Relaxed structures from a DFT study of Si on Hf's site in HfSiO4 (I41/amd)

They can include metastable forms, forms that only their symmetry keeps from distorting, and reference structures, such as a clean host or a free molecule. Many lattices were held, and may come from another functional. Learned potentials proposed many of the starting structures, and made any amorphous part.

A supercell with the defect (15 Hf, 64 O and 17 Si atoms), relaxed in r2SCAN:
96
Lattice="-6.5812 -6.5812 -5.9708 -6.5812 6.5812 5.9708 -6.5812 6.5812 -5.9708" pbc="T T T"
O -13.167 0.332 -10.608
Si -13.187 1.646 -9.716
O -14.397 1.645 -8.605
O -11.975 1.646 -8.597
Hf -9.914 1.645 -8.235
O -9.872 -2.856 -7.796
O -9.859 -0.43 -7.808
O -16.46 3.734 -7.798
O -9.859 3.721 -7.808
O -13.167 3.745 -7.146
Hf -13.174 1.645 -6.782
Si -9.863 -1.644 -6.72
Si -16.461 4.948 -6.717
Si -9.863 4.935 -6.72
O -11.084 1.645 -6.307
O -8.647 1.646 -6.323
O -8.652 -1.672 -5.639
O -11.084 -1.639 -5.644
O -17.67 4.941 -5.634
O -11.084 4.93 -5.645
O -15.242 4.956 -5.639
O -8.651 4.963 -5.639
Hf -6.579 -1.696 -5.172
Si -9.855 1.646 -5.248
Hf -13.165 4.943 -5.228
Hf -6.579 4.987 -5.172
O -13.176 0.426 -4.873
O -13.176 2.865 -4.873
O -6.57 0.437 -4.835
O -6.569 2.853 -4.835
O -13.19 7.013 -4.789
O -6.585 -3.622 -4.637
O -9.839 0.434 -4.165
O -9.84 2.857 -4.165
O -16.569 7.017 -4.189
O -9.873 7.018 -4.143
Si -13.166 1.645 -3.847
Hf -9.869 -1.655 -3.737
Si -6.534 1.645 -3.745
Hf -16.458 4.929 -3.732
Hf -9.869 4.946 -3.737
Si -13.186 8.227 -3.713
O -7.81 -1.562 -3.291
O -5.359 -1.559 -3.291
O -14.371 4.839 -3.304
O -11.949 4.853 -3.322
O -7.81 4.852 -3.291
O -5.359 4.85 -3.291
O -11.911 1.645 -2.769
O -7.754 1.645 -2.652
O -14.242 1.645 -2.62
O -5.341 1.646 -2.643
O -14.401 8.227 -2.645
O -11.979 8.227 -2.623
Hf -9.786 1.645 -2.295
Si -6.584 -1.609 -2.232
Hf -3.248 1.645 -2.189
Si -13.15 4.764 -2.226
Si -6.584 4.9 -2.231
Hf -9.87 8.226 -2.241
O -9.899 -0.413 -1.825
O -3.29 -0.435 -1.826
O -9.899 3.704 -1.825
O -9.879 6.138 -1.827
Si -12.87 1.645 -1.316
O -13.078 3.421 -1.226
O -6.586 6.127 -1.175
O -6.592 -0.41 -1.132
O -6.592 3.701 -1.132
O -13.166 5.974 -1.142
O -13.167 10.478 -1.141
Hf -6.579 1.645 -0.718
Si -9.88 4.923 -0.746
Hf -13.166 8.227 -0.746
O -11.318 1.645 -0.423
O -8.803 1.646 -0.355
O -2.065 1.645 -0.38
O -4.513 1.645 -0.313
O -11.09 8.227 -0.321
O -8.665 8.227 -0.341
O -11.089 4.931 0.337
O -8.661 4.916 0.332
Si -10.063 1.645 0.691
Si -3.24 1.645 0.724
Hf -6.584 4.929 0.743
Si -9.865 8.227 0.752
O -6.608 2.859 1.181
O -9.988 2.856 1.781
O -3.291 2.854 1.828
O -9.827 7.017 1.833
O -9.827 9.436 1.833
Hf -9.877 4.943 2.238
O -5.367 5.018 2.649
O -7.79 5.033 2.667
Si -6.569 5.108 3.745
O -6.497 6.45 4.746

A supercell with the defect (15 Hf, 64 O and 17 Si atoms), relaxed in HSE06:
96
Lattice="-6.5812 -6.5812 -5.9708 -6.5812 6.5812 5.9708 -6.5812 6.5812 -5.9708" pbc="T T T"
O -13.169 0.331 -10.605
Si -13.19 1.645 -9.716
O -14.397 1.645 -8.602
O -11.979 1.645 -8.594
Hf -9.917 1.645 -8.236
O -9.874 -2.853 -7.798
O -9.858 -0.433 -7.81
O -16.462 3.738 -7.798
O -9.858 3.724 -7.81
O -13.167 3.748 -7.143
Hf -13.176 1.645 -6.785
Si -9.861 -1.645 -6.72
Si -9.862 4.935 -6.719
Si -16.461 4.95 -6.716
O -11.08 1.646 -6.31
O -8.647 1.646 -6.326
O -8.653 -1.677 -5.637
O -11.08 -1.639 -5.643
O -17.667 4.943 -5.63
O -11.081 4.929 -5.643
O -15.245 4.957 -5.636
O -8.654 4.966 -5.636
Hf -6.578 -1.699 -5.165
Si -9.854 1.646 -5.249
Hf -13.165 4.943 -5.228
Hf -6.578 4.989 -5.165
O -13.178 0.428 -4.88
O -13.178 2.863 -4.88
O -6.568 0.441 -4.838
O -6.568 2.85 -4.838
O -13.194 7.015 -4.788
O -6.588 -3.622 -4.634
O -9.834 0.436 -4.165
O -9.833 2.855 -4.166
O -16.57 7.02 -4.189
O -9.885 7.021 -4.136
Si -13.166 1.645 -3.854
Hf -9.869 -1.656 -3.737
Si -6.531 1.645 -3.746
Hf -16.457 4.927 -3.732
Hf -9.869 4.947 -3.737
Si -13.189 8.226 -3.711
O -7.807 -1.562 -3.292
O -5.362 -1.56 -3.292
O -14.367 4.833 -3.304
O -11.95 4.852 -3.326
O -7.807 4.854 -3.292
O -5.363 4.851 -3.293
O -11.9 1.645 -2.788
O -7.749 1.646 -2.653
O -14.23 1.646 -2.62
O -5.343 1.645 -2.641
O -14.4 8.226 -2.639
O -11.987 8.226 -2.616
Hf -9.775 1.645 -2.3
Si -6.584 -1.609 -2.23
Hf -3.251 1.645 -2.18
Si -13.147 4.754 -2.227
Si -6.584 4.9 -2.23
Hf -9.872 8.227 -2.238
O -9.896 -0.415 -1.828
O -3.293 -0.438 -1.827
O -9.896 3.705 -1.828
O -9.88 6.133 -1.827
Si -12.842 1.645 -1.343
O -13.065 3.406 -1.237
O -6.585 6.124 -1.173
O -6.593 -0.412 -1.13
O -6.593 3.704 -1.13
O -13.166 5.955 -1.135
O -13.165 10.498 -1.136
Hf -6.582 1.646 -0.716
Si -9.88 4.921 -0.746
Hf -13.167 8.226 -0.742
O -11.309 1.645 -0.435
O -8.806 1.645 -0.358
O -2.103 1.646 -0.381
O -4.533 1.646 -0.308
O -11.089 8.227 -0.321
O -8.67 8.226 -0.344
O -11.085 4.928 0.341
O -8.663 4.915 0.334
Si -10.062 1.645 0.689
Si -3.263 1.646 0.73
Hf -6.584 4.929 0.742
Si -9.866 8.227 0.753
O -6.613 2.857 1.182
O -9.99 2.852 1.782
O -3.304 2.852 1.835
O -9.828 7.019 1.836
O -9.827 9.434 1.835
Hf -9.876 4.945 2.239
O -5.369 5.02 2.644
O -7.786 5.039 2.666
Si -6.566 5.118 3.743
O -6.483 6.466 4.733

A supercell with the defect (15 Hf, 64 O and 17 Si atoms), relaxed in PBEsol:
96
Lattice="-6.5812 -6.5812 -5.9708 -6.5812 6.5812 5.9708 -6.5812 6.5812 -5.9708" pbc="T T T"
O -13.165 0.33 -10.614
Si -13.169 1.645 -9.708
O -14.38 1.645 -8.586
O -11.958 1.645 -8.585
Hf -9.902 1.645 -8.232
O -9.845 -2.864 -7.805
O -9.862 -0.431 -7.818
O -16.46 3.726 -7.814
O -9.862 3.721 -7.818
O -13.163 3.743 -7.132
Hf -13.165 1.646 -6.77
Si -9.86 -1.646 -6.721
Si -16.463 4.941 -6.72
Si -9.86 4.937 -6.721
O -11.084 1.646 -6.318
O -8.646 1.645 -6.326
O -8.648 -1.651 -5.629
O -11.083 -1.65 -5.635
O -17.674 4.935 -5.627
O -15.24 4.95 -5.634
O -11.083 4.94 -5.635
O -8.648 4.942 -5.629
Hf -6.58 -1.69 -5.178
Si -9.861 1.645 -5.24
Hf -13.163 4.942 -5.227
Hf -6.58 4.981 -5.178
O -13.164 0.424 -4.872
O -13.164 2.867 -4.872
O -6.577 0.436 -4.837
O -6.577 2.855 -4.837
O -13.166 7.016 -4.813
O -6.584 -3.619 -4.641
O -16.562 7.015 -4.171
O -9.798 7.016 -4.158
O -9.867 0.434 -4.144
O -9.867 2.857 -4.145
Si -13.161 1.646 -3.828
Hf -9.867 -1.651 -3.738
Si -6.566 1.646 -3.735
Hf -16.457 4.937 -3.736
Hf -9.868 4.942 -3.738
Si -13.167 8.227 -3.72
O -7.811 -1.557 -3.299
O -5.353 -1.558 -3.299
O -14.374 4.863 -3.322
O -11.949 4.867 -3.327
O -7.811 4.85 -3.299
O -5.353 4.85 -3.299
O -11.973 1.646 -2.686
O -14.302 1.646 -2.647
O -7.78 1.646 -2.626
O -5.358 1.645 -2.625
O -14.386 8.227 -2.642
O -11.952 8.227 -2.633
Hf -9.85 1.645 -2.265
Hf -9.852 8.227 -2.253
Si -6.581 -1.61 -2.232
Hf -3.267 1.646 -2.233
Si -13.159 4.786 -2.224
Si -6.582 4.902 -2.232
O -9.907 -0.419 -1.833
O -3.264 -0.426 -1.833
O -9.907 3.71 -1.834
O -9.879 6.146 -1.844
Si -13.074 1.646 -1.228
O -13.139 3.462 -1.194
O -6.582 6.129 -1.161
O -6.583 -0.407 -1.124
O -6.583 3.698 -1.124
O -13.163 6.008 -1.137
O -13.163 10.446 -1.138
Hf -6.571 1.646 -0.718
Si -9.882 4.931 -0.749
Hf -13.162 8.227 -0.75
O -11.342 1.645 -0.406
O -8.807 1.646 -0.356
O -1.89 1.646 -0.403
O -4.4 1.646 -0.346
O -11.094 8.227 -0.344
O -8.66 8.226 -0.347
O -11.093 4.937 0.344
O -8.659 4.922 0.337
Si -10.08 1.645 0.694
Si -3.121 1.646 0.703
Hf -6.581 4.931 0.743
Si -9.874 8.227 0.741
O -6.585 2.857 1.158
O -9.981 2.857 1.8
O -3.216 2.857 1.813
O -9.851 7.015 1.836
O -9.851 9.438 1.836
Hf -9.876 4.935 2.235
O -7.792 5.009 2.648
O -5.367 5.006 2.643
Si -6.577 5.086 3.746
O -6.557 6.41 4.776

A supercell with the defect (15 Hf, 64 O and 17 Si atoms), relaxed in RPBE:
96
Lattice="-6.5812 -6.5812 -5.9708 -6.5812 6.5812 5.9708 -6.5812 6.5812 -5.9708" pbc="T T T"
O -13.162 0.33 -10.61
Si -13.162 1.645 -9.709
O -14.375 1.645 -8.594
O -11.949 1.645 -8.594
Hf -9.896 1.645 -8.231
O -9.834 -2.872 -7.793
O -9.862 -0.429 -7.808
O -16.46 3.72 -7.808
O -9.863 3.72 -7.808
O -13.161 3.74 -7.142
Hf -13.161 1.646 -6.768
Si -9.859 -1.647 -6.721
Si -16.464 4.939 -6.721
Si -9.859 4.938 -6.721
O -11.086 1.646 -6.308
O -8.644 1.646 -6.312
O -11.086 -1.656 -5.645
O -8.644 -1.642 -5.639
O -17.678 4.932 -5.639
O -15.236 4.948 -5.645
O -11.086 4.947 -5.645
O -8.644 4.933 -5.639
Hf -6.58 -1.69 -5.18
Si -9.864 1.646 -5.236
Hf -13.161 4.941 -5.226
Hf -6.58 4.981 -5.181
O -13.161 0.422 -4.858
O -13.161 2.869 -4.858
O -6.579 0.433 -4.827
O -6.579 2.858 -4.827
O -13.162 7.013 -4.805
O -6.581 -3.62 -4.638
O -16.554 7.012 -4.179
O -9.771 7.012 -4.179
O -9.88 0.431 -4.15
O -9.88 2.861 -4.15
Si -13.161 1.646 -3.821
Hf -9.867 -1.65 -3.738
Si -6.579 1.646 -3.734
Hf -16.456 4.941 -3.738
Hf -9.867 4.942 -3.738
Si -13.162 8.227 -3.721
O -7.813 -1.554 -3.287
O -5.347 -1.555 -3.287
O -7.813 4.847 -3.288
O -5.347 4.847 -3.288
O -14.377 4.868 -3.314
O -11.946 4.869 -3.314
O -14.326 1.645 -2.665
O -11.993 1.646 -2.668
O -14.384 8.227 -2.651
O -11.939 8.227 -2.651
O -7.794 1.645 -2.634
O -5.364 1.645 -2.633
Hf -9.873 1.646 -2.252
Hf -9.846 8.227 -2.26
Si -6.58 -1.609 -2.231
Hf -3.284 1.646 -2.25
Si -13.161 4.789 -2.222
Si -6.58 4.901 -2.231
O -9.908 -0.417 -1.822
O -3.253 -0.418 -1.822
O -9.908 3.709 -1.822
O -9.878 6.152 -1.837
Si -13.156 1.646 -1.211
O -13.16 3.467 -1.196
O -6.58 6.132 -1.171
O -13.161 10.434 -1.15
O -6.58 -0.403 -1.132
O -6.58 3.694 -1.133
O -13.162 6.02 -1.149
Si -9.882 4.934 -0.75
Hf -13.161 8.227 -0.75
Hf -6.58 1.646 -0.717
O -11.347 1.645 -0.387
O -1.817 1.646 -0.388
O -8.797 1.646 -0.343
O -4.365 1.646 -0.342
O -11.097 8.227 -0.34
O -8.655 8.227 -0.337
O -11.097 4.94 0.332
O -8.655 4.924 0.326
Si -10.082 1.646 0.694
Si -3.08 1.646 0.694
Hf -6.58 4.931 0.744
Si -9.877 8.227 0.736
O -6.58 2.859 1.165
O -9.974 2.86 1.792
O -3.188 2.861 1.793
O -9.86 7.012 1.822
O -9.86 9.442 1.822
Hf -9.874 4.931 2.233
O -7.796 5.005 2.657
O -5.364 5.004 2.656
Si -6.58 5.083 3.749
O -6.578 6.406 4.774
